Relaxed structures: amorphous SiO2/HfO2 with an oxide layer of 75% Ta and 25% Nd

Each slab has the added oxide between SiO2 below and HfO2 above. Learned potentials melted, quenched and relaxed it. DFT then relaxed only its middle, for up to 12 steps.

A slab (Hf24Nd2O114Si24Ta6), relaxed in r2SCAN:
170
Lattice="10.5 0 0 0 10.5 0 0 0 31" pbc="T T F"
O 4.485 0.013 5.483
O 4.401 7.62 5.546
O 4.502 2.638 6.03
O 2.312 8.982 6.123
Si 3.951 9.093 6.082
O 3.802 5.15 6.225
Si 5.057 1.201 6.48
O 6.688 1.162 6.645
Si 4.222 6.594 6.827
O 2.048 3.235 6.858
Si 3.596 3.694 6.874
O 0.42 6.954 7.26
Si 1.615 8.083 7.333
O 8.996 0.065 7.532
O 10.227 4.294 7.483
O 4.698 9.013 7.546
O 5.656 6.439 7.569
O 2.917 7.122 7.742
O 8.428 6.353 7.759
Si 7.608 0.792 7.961
O 4.47 0.941 7.998
Si 0.862 3.185 7.958
Si 9.959 5.845 7.999
O 0.477 1.61 8.141
O 0.916 9.347 8.134
Si 10.395 0.1 8.395
O 4.059 3.789 8.421
Si 6.963 6.134 8.461
Si 5.059 10.08 8.694
O 8.03 2.126 8.833
O 6.933 4.547 8.752
O 6.671 10.283 8.86
O 1.39 3.783 9.385
O 10.199 5.668 9.643
Si 7.187 3.24 9.659
Si 4.208 3.257 9.945
O 6.833 6.981 9.851
O 4.258 9.491 9.941
O 10.056 0.145 9.957
O 5.725 2.703 10.105
O 3.355 1.947 10.468
Si 0.867 4.861 10.502
O 8.696 8.56 10.531
O 3.93 4.617 10.84
O 0.7 8.5 11.008
Si 9.915 9.462 11.017
O 7.963 3.535 11.054
Si 7.349 7.919 11.079
O 1.652 6.114 11.2
Si 4.721 9.058 11.439
O 6.325 9.129 11.416
O 4.43 7.384 11.607
Si 3.04 1.109 11.835
O 0.762 3.882 11.811
Si 4.617 5.705 11.85
O 1.565 0.428 11.937
O 6.164 5.236 11.856
Si 1.078 7.362 12.087
O 4.058 10.375 12.214
Si 7.23 4.136 12.378
O 7.624 7.267 12.544
O 9.679 10.159 12.475
O 2.851 2.333 12.924
O 10.255 7.003 12.976
O 2.21 7.968 13.049
Si 0.433 0.456 13.114
Si 1.412 3.141 13.101
O 8.413 4.834 13.244
O 6.434 3.061 13.287
O 4.072 5.592 13.364
O 0.208 2.034 13.469
O 6.79 0.545 13.892
O 5.228 8.673 13.896
Ta 8.666 6.554 13.995
Hf 3.69 7.353 14.158
Si 6.812 2.093 14.55
O 1.584 3.916 14.475
O 0.804 10.29 14.53
Ta 6.546 9.509 14.908
O 8.102 8.348 15.001
O 8.212 2.512 15.176
O 10.023 5.862 15.304
O 2.432 6.504 15.399
O 7.418 5.832 15.489
O 5.655 2.003 15.705
Nd 10.198 3.263 15.802
O 2.921 9.16 15.915
O 5.04 7.025 16.035
O 7.766 0.017 16.226
Nd 3.343 3.441 16.218
O 1.868 1.613 16.26
O 0.11 8.444 16.331
Ta 1.447 10.31 16.334
Ta 0.899 6.572 16.418
O 5.472 9.676 16.573
O 1.385 4.721 16.88
Ta 6.439 6.001 17.062
Ta 8.888 9.183 17.075
O 10.236 0.281 17.326
O 5.278 4.524 17.275
Hf 4.114 8.251 17.346
Hf 6.306 1.006 17.524
O 7.815 7.674 17.618
O 2.294 7.291 17.879
O 4.332 1.871 18.039
O 10.299 6.183 18.06
O 6.948 2.717 18.237
O 9.994 3.432 18.192
O 2.047 10.127 18.357
O 5.396 6.935 18.54
O 2.936 3.894 18.604
O 7.559 5.368 18.626
O 7.956 10.437 18.593
O 9.771 8.701 18.795
Hf 1.016 4.617 18.921
Hf 4.956 3.565 19.151
Hf 8.952 6.847 19.321
O 4.01 8.741 19.329
Hf 10.376 0.182 19.446
O 5.611 0.38 19.422
Hf 8.35 3.509 19.467
Hf 3.467 0.631 19.564
Hf 2.103 8.01 19.765
O 1.079 6.371 20.24
O 9.455 2.005 20.334
O 9.352 5.064 20.403
O 1.507 1.157 20.49
O 4.319 5.12 20.476
Hf 5.086 7.003 20.54
Hf 7.134 10.091 20.465
O 6.566 3.267 20.649
O 0.896 9.248 20.603
O 4.103 2.43 20.827
O 1.304 3.814 20.799
O 6.833 8.185 20.808
O 9.055 10.088 20.911
O 3.835 10.306 21.301
O 9.288 7.435 21.403
O 3.377 7.577 21.48
Hf 0.325 2.315 21.86
Hf 3.025 4.05 21.878
Hf 0.028 5.786 22.106
O 6.117 6.28 22.245
Hf 5.712 2.391 22.316
O 6.548 0.211 22.422
Hf 10.342 9.193 22.355
O 2.003 5.582 22.567
Hf 2.907 0.491 22.802
O 10.097 3.915 22.848
O 10.055 0.747 22.945
Hf 7.769 7.534 22.883
O 2.154 2.419 22.974
O 7.576 2.622 23.14
O 4.788 4.043 23.076
O 1.621 9.546 23.105
O 0.535 7.457 23.353
Hf 2.626 7.614 23.357
O 8.711 9.213 23.501
O 4.623 1.233 23.626
O 8.832 5.956 23.589
Hf 5.662 9.798 24.039
Hf 8.345 0.872 24.06
Hf 5.43 5.756 24.099
O 3.743 9.347 24.057
O 6.228 7.826 24.209
Hf 8.469 3.998 24.274
O 3.676 6.487 24.601
O 6.815 4.757 25.073
O 6.902 0.179 25.23
O 9.067 2.343 25.179

A slab (Hf24Nd2O114Si24Ta6), relaxed in r2SCAN:
170
Lattice="10.5 0 0 0 10.5 0 0 0 30" pbc="T T F"
O 0.985 2.749 5.479
O 1.237 5.369 5.606
O 4.037 5.784 5.677
O 2.299 7.861 5.831
O 2.121 0.061 5.853
O 10.129 0.573 5.854
O 9.185 4.072 6.062
Si 1.067 1.28 6.188
O 7.373 2.01 6.241
Si 0.334 4.105 6.176
O 6.572 4.59 6.165
Si 2.515 6.272 6.154
O 6.233 7.219 6.225
O 8.583 8.67 6.158
Si 5.492 5.781 6.491
Si 7.741 3.559 6.692
Si 1.964 9.177 6.728
O 6.373 9.893 6.698
Si 9.562 9.841 6.766
Si 7.108 8.425 6.857
Si 7.122 0.737 7.256
O 0.416 9.106 7.278
O 8.574 0.166 7.783
O 1.441 1.63 7.757
O 0.587 4.054 7.777
O 2.531 6.176 7.771
O 5.068 5.57 8.051
O 2.905 9.26 8.054
O 7.752 3.458 8.348
O 3.155 3.699 8.322
O 7.347 8.009 8.417
O 6.284 1.317 8.512
Si 1.657 3.068 8.493
Si 3.575 5.255 8.606
Si 6.857 2.579 9.366
O 3.972 0.862 9.606
Si 3.07 9.991 9.556
O 1.071 2.662 9.958
O 5.466 3.096 9.989
Si 7.425 8.242 10.005
O 3.547 5.5 10.188
O 1.731 0.024 10.291
O 9.853 0.607 10.408
O 7.61 9.801 10.351
O 7.735 2.002 10.565
O 8.609 7.315 10.59
O 3.726 8.901 10.57
Si 0.777 1.256 10.742
Si 4.429 2.021 10.652
O 6.051 7.778 10.698
Si 8.363 0.58 10.962
O 3.247 2.998 11.145
O 7.539 4.839 11.117
O 10.226 5.485 11.401
Si 3.539 4.556 11.513
Si 8.668 5.97 11.486
Si 4.852 8.357 11.597
O 5.052 1.393 12.002
O 0.756 1.588 12.336
O 4.926 4.545 12.33
O 2.272 5.045 12.361
O 8.267 0.522 12.571
O 4.447 7.151 12.595
Si 0.709 5.244 12.654
O 5.352 9.479 12.678
Ta 6.731 4.744 12.937
O 8.161 6.133 13.036
Si 4.91 0.417 13.279
O 0.19 3.955 13.471
O 7.363 3.201 13.616
O 0.677 6.571 13.588
Si 0.552 2.405 13.718
O 3.441 0.341 13.92
Ta 7.994 1.092 14.355
O 5.915 0.942 14.471
O 1.949 2.317 14.537
Ta 4.533 7.147 14.535
O 2.902 8.252 14.467
O 9.816 1.835 14.633
O 5.997 5.715 14.564
Ta 1.536 7.149 15.138
Si 2.612 0.955 15.185
O 8.147 10.035 15.235
O 3.293 6.028 15.462
O 5.397 8.318 15.608
O 1.431 10.485 15.726
O 0.171 8.199 15.861
O 7.616 2.078 16.039
O 5.07 3.715 15.986
O 0.895 5.686 16.249
O 7.832 6.755 16.245
O 3.66 1.454 16.311
Hf 5.625 1.919 16.525
Hf 6.712 4.947 16.505
O 0.811 2.996 16.81
Nd 2.711 4.085 16.828
O 8.708 4.492 16.834
Hf 9.509 2.592 17
Hf 9.639 6.408 16.964
Nd 7.162 8.817 16.951
Ta 0.671 9.734 17.372
O 9.662 0.581 17.69
O 1.894 8.275 17.777
O 9.357 8.311 17.87
O 6.371 3.143 17.983
O 5.96 5.911 17.986
O 1.963 0.36 18.164
O 6.012 0.417 18.207
O 2.677 5.867 18.737
O 9.739 6.047 18.949
O 9.466 2.824 19.03
O 2.897 2.952 19.035
O 6.022 8.381 19.163
O 0.211 9.658 19.527
Hf 2.661 7.823 19.556
Hf 9.521 0.832 19.819
Hf 2.69 1.055 19.806
Hf 6.208 2.993 19.911
Hf 6.092 6.198 19.932
Hf 9.523 8.047 19.859
O 3.861 9.66 19.861
O 8.04 9.753 19.949
Ta 5.931 10.079 19.88
O 4.859 4.431 20.243
O 7.481 4.522 20.178
Hf 9.564 4.502 20.178
Hf 2.799 4.598 20.2
O 4.707 1.536 20.443
O 0.862 1.507 20.543
O 7.698 1.705 20.533
O 4.268 6.964 20.532
O 0.948 7.373 20.521
O 0.911 4.242 20.643
O 7.868 7.077 20.56
O 2.62 0.392 22.13
O 6.129 0.395 22.127
O 9.63 0.395 22.123
O 2.618 5.644 22.131
O 6.127 5.649 22.127
O 9.624 5.648 22.134
O 2.623 2.916 22.329
O 6.125 2.92 22.32
O 9.624 2.922 22.321
O 2.633 8.169 22.326
O 6.132 8.172 22.318
O 9.635 8.17 22.326
Hf 0.871 1.802 22.613
Hf 4.375 1.804 22.615
Hf 7.877 1.804 22.608
Hf 0.881 7.052 22.62
Hf 4.381 7.055 22.613
Hf 7.881 7.055 22.614
Hf 2.623 4.387 23.715
Hf 6.127 4.389 23.709
Hf 9.624 4.388 23.715
Hf 2.633 9.637 23.715
Hf 6.134 9.637 23.71
Hf 9.634 9.64 23.71
O 0.876 0.426 24.084
O 4.378 0.428 24.083
O 7.886 0.428 24.078
O 0.87 3.235 24.141
O 4.378 3.239 24.14
O 7.873 3.238 24.137
O 0.875 5.677 24.091
O 4.374 5.679 24.081
O 7.872 5.68 24.087
O 0.886 8.485 24.147
O 4.388 8.487 24.141
O 7.881 8.488 24.139

A slab (Hf24Nd2O114Si24Ta6), relaxed in r2SCAN:
170
Lattice="10.5 0 0 0 10.5 0 0 0 30" pbc="T T F"
O 5.09 1.649 5.402
O 2.459 2.173 5.418
O 3.092 10.142 5.385
O 7.808 2.2 5.667
O 2.63 7.328 5.692
Si 3.602 1.123 5.888
O 6.095 4.151 5.929
O 10.441 2.784 5.982
O 9.418 0.23 6.146
Si 6.279 2.517 6.119
O 2.141 4.635 6.075
O 0.182 6.115 6.138
Si 3.26 8.761 6.235
Si 1.507 3.139 6.314
Si 9.194 1.832 6.444
Si 1.749 6.162 6.468
O 4.846 8.746 6.458
O 8.343 5.433 6.574
O 9.32 8.074 6.702
Si 6.777 5.261 6.919
O 6.265 6.781 6.874
O 7.219 9.412 6.997
Si 9.443 6.507 7.074
Si 8.832 9.543 7.098
Si 6.088 8.315 7.365
O 3.617 1.126 7.518
O 6.202 2.205 7.718
O 2.619 8.9 7.713
O 1.699 2.822 7.909
O 8.988 1.961 8.068
O 1.749 6.509 8.075
O 6.53 4.688 8.419
Si 3.077 2.262 8.545
O 4.138 3.494 8.646
O 9.324 9.931 8.597
O 9.465 6.393 8.705
Si 5.746 3.326 8.796
Si 2.61 7.685 8.787
O 5.972 8.357 8.997
O 3.969 6.852 9.101
Si 9.049 0.877 9.302
O 2.816 1.576 9.936
O 7.577 0.767 9.999
Si 5.163 7.453 10.058
O 1.921 7.929 10.231
O 6.12 2.878 10.301
Si 9.52 6.199 10.287
O 10.257 1.223 10.358
O 0.473 5.546 10.574
O 6.033 6.331 10.783
Si 6.443 1.435 10.97
O 8.367 5.333 11.007
O 4.968 0.691 11.148
O 9.54 7.668 11.05
O 4.526 8.38 11.216
Si 3.423 1.229 11.382
Ta 1.733 6.502 11.58
Si 0.55 1.382 11.791
O 2.839 5.004 11.824
Si 7.071 5.778 11.917
O 1.994 0.539 11.96
O 1.021 2.924 12.117
O 3.637 2.569 12.256
O 8.053 9.567 12.283
O 7.231 1.54 12.394
Si 8.863 8.158 12.438
Si 2.42 3.587 12.662
O 7.665 7.095 12.821
Si 4.216 8.373 12.82
O 9.884 0.951 12.87
O 6.432 4.726 12.897
O 2.583 8.102 12.868
Si 8.322 0.51 13.021
O 0.742 6.395 13.109
O 4.974 7.11 13.517
O 4.83 9.595 13.641
O 9.835 8.42 13.684
O 2.634 3.944 14.179
Nd 4.708 5.013 14.343
Hf 1.15 7.935 14.399
O 7.875 0.235 14.567
Nd 6.485 8.487 14.754
O 2.784 6.625 15.146
O 1.18 9.891 15.131
O 6.189 6.035 15.916
O 0.512 4.809 16.044
O 9.091 2.232 16.112
O 0.652 7.372 16.319
O 8.356 7.481 16.383
Ta 8.003 0.715 16.509
Ta 1.836 0.175 16.642
Ta 2.101 5.693 16.574
O 3.514 9.925 16.562
O 6.298 10.179 16.627
O 3.549 4.37 16.681
O 1.536 2.095 16.776
O 9.204 9.957 16.977
Hf 10.269 3.421 17.163
Ta 7.322 6.248 17.343
O 4.78 2.019 17.372
Hf 9.989 8.234 17.622
O 8.663 4.752 17.698
Hf 4.793 0.062 17.975
Ta 3.262 2.92 17.968
O 2.537 6.746 18.07
O 1 9.817 18.079
O 7.684 1.425 18.261
O 1.566 4.159 18.343
O 6.183 7.45 18.286
O 2.833 1.038 18.692
O 6.42 4.68 18.816
O 8.621 7.265 18.833
O 9.919 3.094 19.238
O 4.078 8.885 19.244
O 0.443 7.782 19.496
O 6.062 10.255 19.536
O 3.922 3.618 19.585
Hf 8.237 4.187 19.692
Hf 2.58 7.572 19.826
O 9.749 0.179 19.932
Hf 1.184 0.465 20.044
Hf 5.83 8.203 20.026
Hf 7.831 0.627 20.063
Hf 0.933 4.162 20.28
O 4.484 6.583 20.34
Hf 5.271 4.818 20.424
O 9.736 5.377 20.505
Hf 9.377 7.363 20.615
O 1.671 2.338 20.778
O 7.486 2.533 20.755
O 2.002 5.81 20.802
O 7.72 9.004 20.81
O 2.024 9.38 20.821
O 7.217 5.816 20.854
O 0.663 0.612 22.429
O 5.912 0.606 22.441
O 0.658 4.107 22.429
O 5.908 4.101 22.442
O 0.66 7.609 22.431
O 5.909 7.597 22.442
O 3.192 0.606 22.625
O 8.44 0.604 22.634
O 3.188 4.11 22.627
O 8.435 4.101 22.642
O 3.189 7.609 22.627
O 8.438 7.603 22.637
Hf 2.074 2.357 22.908
Hf 7.324 2.352 22.929
Hf 2.073 5.858 22.91
Hf 7.323 5.852 22.929
Hf 2.075 9.358 22.91
Hf 7.327 9.354 22.924
Hf 4.658 0.605 24.021
Hf 9.916 0.605 24.02
Hf 4.657 4.106 24.023
Hf 9.915 4.103 24.021
Hf 4.657 7.605 24.023
Hf 9.914 7.604 24.02
O 0.711 2.358 24.386
O 3.511 2.357 24.437
O 5.953 2.352 24.401
O 0.71 5.856 24.387
O 3.511 5.859 24.442
O 5.954 5.85 24.401
O 0.709 9.36 24.385
O 3.51 9.356 24.445
O 5.953 9.354 24.392
O 8.768 2.351 24.454
O 8.769 5.856 24.451
O 8.767 9.356 24.451

A slab (Hf24Nd2O114Si24Ta6), relaxed in r2SCAN:
170
Lattice="10.5 0 0 0 10.5 0 0 0 30" pbc="T T F"
O 4.387 8.602 5.405
O 2.157 7.042 5.545
O 7.006 9.18 5.57
O 1.742 9.541 5.623
O 4.971 0.527 5.815
O 9.665 8.575 5.832
Si 2.89 8.423 5.98
Si 5.517 9.542 6.122
O 10.315 5.756 6.225
O 5.868 2.868 6.259
O 2.182 4.626 6.284
O 7.888 6.806 6.329
O 10.125 0.453 6.353
O 8.047 4.34 6.429
Si 8.16 8.385 6.404
Si 0.329 9.527 6.442
Si 1.388 6 6.522
O 3.144 2.26 6.568
Si 4.702 1.822 6.726
O 0.4 2.81 6.743
Si 8.85 5.644 6.893
Si 1.938 3.24 7.047
Si 7.188 3.207 7.151
Si 9.874 1.693 7.324
O 8.286 2.009 7.307
O 3.113 8.473 7.597
O 5.635 9.435 7.735
O 8.072 8.752 7.998
O 0.643 9.047 7.98
O 1.496 6.551 8.054
O 4.987 1.571 8.319
O 8.966 5.626 8.517
Si 1.843 8.073 8.521
O 1.97 3.516 8.632
O 6.578 3.609 8.621
O 10.328 1.296 8.809
Si 6.776 9.222 8.862
Si 5.453 2.711 9.377
O 6.327 7.813 9.668
O 4.093 3.361 9.935
O 9.796 3.534 9.894
Si 9.516 5.114 9.938
O 2.344 8.492 9.999
Si 2.477 3.28 10.133
O 6.857 10.256 10.091
Si 10.386 2.058 10.229
O 0.375 5.854 10.453
O 4.24 10.499 10.453
O 6.079 2.043 10.686
O 1.473 2.101 10.665
Si 5.702 0.491 11.026
O 8.358 5.441 11.031
Si 5.819 7.356 11.122
Si 3.339 9.27 11.076
O 5.154 5.84 11.223
O 9.428 1.346 11.339
O 2.362 4.395 11.296
O 4.569 8.262 11.603
Si 0.719 6.444 11.944
O 2.302 6.8 12.121
O 9.816 7.335 12.142
O 7.058 7.37 12.207
Ta 3.781 5.159 12.312
Si 8.418 6.503 12.261
O 2.549 9.67 12.383
O 5.7 0.505 12.632
Si 9.121 1.884 12.847
O 9.927 3.285 12.831
O 4.466 3.525 12.89
O 0.654 5.407 13.202
O 7.638 2.311 13.362
O 8.532 5.532 13.626
Si 9.902 4.598 13.733
Hf 5.733 2.195 13.801
O 9.753 0.864 13.925
Nd 2.903 8.169 13.982
O 3.982 5.946 14.058
O 0.596 7.963 14.365
O 5.102 8.674 14.464
O 7.927 9.928 15.126
O 5.75 3.719 15.348
O 10.014 4.192 15.283
Si 9.229 0.388 15.385
O 5.386 0.999 15.374
Ta 6.069 9.747 15.523
O 2.375 4.527 15.699
Hf 4.376 5.059 15.892
Ta 0.274 8.118 16.123
O 10.341 9.967 16.112
Nd 7.824 4.581 16.303
O 8.958 1.651 16.354
O 5.959 6.179 16.429
O 1.802 1.878 16.45
Ta 1.031 3.526 16.482
O 2.08 7.634 16.524
O 9.38 6.934 16.634
O 5.834 8.977 17.144
O 9.95 3.619 17.836
O 3.842 5.674 17.885
O 4.329 2.99 18.215
O 7.239 3.114 18.226
O 1.853 3.756 18.186
Hf 5.825 7.136 18.233
O 4.213 0.551 18.28
O 7.289 0.611 18.269
O 7.767 5.743 18.276
O 0.338 8.456 18.313
Hf 9.104 1.764 18.438
O 0.486 5.965 18.41
O 7.724 8.163 18.443
Hf 2.466 1.725 18.504
O 4.006 8.108 18.502
O 0.511 1.036 18.566
Hf 2.282 7.034 18.573
Ta 5.753 1.703 18.795
Ta 9.303 6.979 18.751
Hf 0.521 4.359 19.731
Hf 3.94 4.425 19.68
O 5.707 5.507 19.732
Hf 7.495 4.422 19.838
Hf 4.052 9.579 19.839
Hf 7.475 9.621 19.823
Hf 0.51 9.82 19.841
O 2.362 0.239 19.947
O 9.16 0.249 19.944
O 2.321 5.559 20.058
O 9.283 5.575 20.145
O 5.756 0.359 20.208
O 9.227 3 20.196
O 2.188 8.283 20.237
O 5.829 8.293 20.232
O 2.346 2.91 20.278
O 5.806 2.963 20.291
O 9.335 8.23 20.302
O 0.526 4.148 21.924
O 4.027 4.149 21.925
O 7.529 4.145 21.925
O 0.534 9.399 21.92
O 4.034 9.394 21.921
O 7.528 9.397 21.923
O 0.527 1.623 22.118
O 4.03 1.62 22.111
O 7.525 1.62 22.116
O 0.524 6.871 22.119
O 4.027 6.869 22.121
O 7.532 6.867 22.113
Hf 2.278 2.738 22.404
Hf 5.777 2.74 22.406
Hf 9.276 2.738 22.406
Hf 2.277 7.985 22.404
Hf 5.78 7.986 22.405
Hf 9.277 7.987 22.404
Hf 4.03 0.15 23.502
Hf 0.529 0.15 23.504
Hf 7.526 0.152 23.507
Hf 0.523 5.4 23.509
Hf 4.024 5.399 23.511
Hf 7.528 5.401 23.508
O 2.281 1.296 23.927
O 5.775 1.301 23.934
O 9.275 1.3 23.933
O 2.275 4.104 23.88
O 5.774 4.107 23.881
O 9.275 4.108 23.88
O 2.271 6.546 23.933
O 5.78 6.549 23.932
O 9.273 6.552 23.939
O 2.282 9.354 23.875
O 5.781 9.357 23.877
O 9.281 9.361 23.872

A slab (Hf24Nd2O114Si24Ta6), relaxed in r2SCAN:
170
Lattice="10.5 0 0 0 10.5 0 0 0 30" pbc="T T F"
O 2.104 0.169 5.538
O 1.002 2.716 5.476
O 2.278 7.878 5.497
O 9.487 4.816 5.593
O 1.642 5.239 5.604
O 3.65 2.209 5.741
O 10.461 9.365 5.8
Si 0.465 4.179 6.018
Si 2.14 1.703 6.09
Si 1.547 9.244 6.079
O 7.857 9.764 6.146
O 6.905 5.936 6.241
O 4.192 6.049 6.183
Si 2.596 6.413 6.202
O 9.032 7.354 6.183
O 5.622 3.816 6.34
O 6.033 1.217 6.512
Si 8.516 5.862 6.454
Si 9.152 8.893 6.612
Si 4.952 2.414 6.688
Si 5.515 5.344 6.855
Si 6.982 0.121 7.215
O 0.287 3.91 7.608
O 2.01 1.713 7.726
O 1.738 9.137 7.683
O 2.138 6.531 7.757
O 8.753 5.523 8.018
O 6.092 9.52 8.044
O 8.085 0.843 8.198
O 4.447 2.524 8.239
O 9.304 9.105 8.247
O 5.449 5.414 8.491
O 3.814 0.083 8.606
Si 2.284 7.912 8.58
Si 9.769 4.477 8.708
Si 3.244 1.565 8.769
O 3.886 8.082 8.828
Si 4.805 9.402 9.015
Si 8.994 10.392 9.179
O 8.671 3.542 9.495
O 0.357 5.09 9.772
O 10.303 0.589 9.908
O 3.176 5.014 9.899
Si 4.84 5.111 9.991
O 1.699 7.364 10.009
O 2.98 1.96 10.296
Si 1.735 5.73 10.338
O 5.904 3.942 10.363
O 8.078 9.933 10.432
O 5.282 9.461 10.511
Si 7.455 3.446 10.631
O 7.124 1.855 10.786
O 4.952 6.079 11.341
Si 0.013 0.539 11.549
Si 7.678 0.562 11.536
Si 2.935 1.611 11.874
O 8.004 4.138 11.953
O 1.593 5.537 11.963
O 0.115 9.469 11.968
O 1.323 1.358 12.093
Si 5.066 9.802 12.053
O 3.797 0.286 12.225
O 9.097 1.011 12.256
O 6.529 10.388 12.455
O 3.679 2.784 12.757
O 4.699 8.43 12.806
Ta 5.042 6.598 13.185
O 6.92 6.78 13.304
Si 10.263 8.955 13.463
O 0.442 7.48 13.566
O 6.255 2.161 13.835
Ta 1.383 5.924 13.808
O 8.712 8.721 13.849
Si 4.851 2.979 13.923
Nd 8.127 4.784 14.026
O 5.299 4.573 14.066
O 3.252 6.154 14.081
O 0.158 4.597 14.435
O 0.538 9.984 14.437
Ta 7.137 8.258 14.912
O 6.382 10.046 14.983
O 5.357 7.379 15.108
O 8.956 0.82 15.307
O 4.205 2.302 15.276
Ta 7.167 1.265 15.383
O 0.888 2.318 15.734
O 7.791 3.23 15.659
O 7.727 6.447 15.806
O 1.244 6.232 15.881
Ta 0.284 0.477 16.051
O 2.807 4.091 16.421
Hf 0.786 4.221 16.543
Nd 4.538 5.664 16.486
O 2.227 0.384 16.559
O 7.804 8.804 16.606
Ta 2.966 2.107 16.759
O 0.17 9.152 16.91
O 6.928 1.44 17.235
Hf 1.165 7.376 17.493
O 9.535 4.26 17.589
Hf 7.765 3.249 17.696
O 3.2 7.229 17.709
Hf 7.754 7.161 17.669
O 6.396 4.69 17.769
O 9.97 0.908 17.872
O 4.27 1.961 18.096
O 1.57 2.642 18.128
O 9.721 7.019 18.089
O 5.756 7.285 18.282
O 1.189 5.412 18.47
Hf 9.847 9.682 18.804
O 4.189 5.411 19.142
Si 4.177 7.135 19.123
O 1.157 8.726 19.115
O 7.967 9.085 19.206
O 4.237 8.834 19.414
Hf 9.618 5.324 19.525
O 7.99 3.862 19.65
O 7.877 6.381 19.667
Hf 6.274 5.119 19.858
Hf 1.142 1.962 19.961
O 2.73 0.585 20.144
Hf 4.371 1.844 20.053
Hf 6.232 8.854 20.095
Hf 2.159 5.161 20.241
O 2.809 3.204 20.385
O 2.911 7.066 20.353
Hf 2.471 9.101 20.437
O 0.067 0.185 20.478
O 0.238 3.717 20.512
O 5.49 0.153 20.598
O 5.435 3.433 20.607
O 0.222 6.558 20.646
O 5.45 7.01 20.646
O 1.444 1.776 22.236
O 6.691 1.772 22.224
O 1.447 5.273 22.242
O 6.694 5.279 22.226
O 1.444 8.769 22.236
O 6.693 8.77 22.23
O 4.165 1.764 22.424
O 9.42 1.774 22.425
O 4.17 5.267 22.433
O 9.421 5.271 22.43
O 4.168 8.765 22.43
O 9.419 8.772 22.424
Hf 0.036 0.021 22.715
Hf 5.282 0.017 22.713
Hf 0.038 3.522 22.724
Hf 5.281 3.516 22.708
Hf 0.038 7.022 22.721
Hf 5.287 7.017 22.718
Hf 2.7 1.763 23.821
Hf 7.947 1.771 23.809
Hf 2.703 5.264 23.826
Hf 7.948 5.271 23.813
Hf 2.7 8.763 23.821
Hf 7.951 8.771 23.812
O 1.409 0.021 24.187
O 3.851 0.013 24.246
O 6.656 0.027 24.182
O 9.097 0.021 24.238
O 1.408 3.516 24.199
O 3.852 3.511 24.243
O 6.656 3.523 24.175
O 9.096 3.52 24.245
O 1.408 7.023 24.198
O 3.852 7.013 24.248
O 6.658 7.022 24.192
O 9.097 7.023 24.239
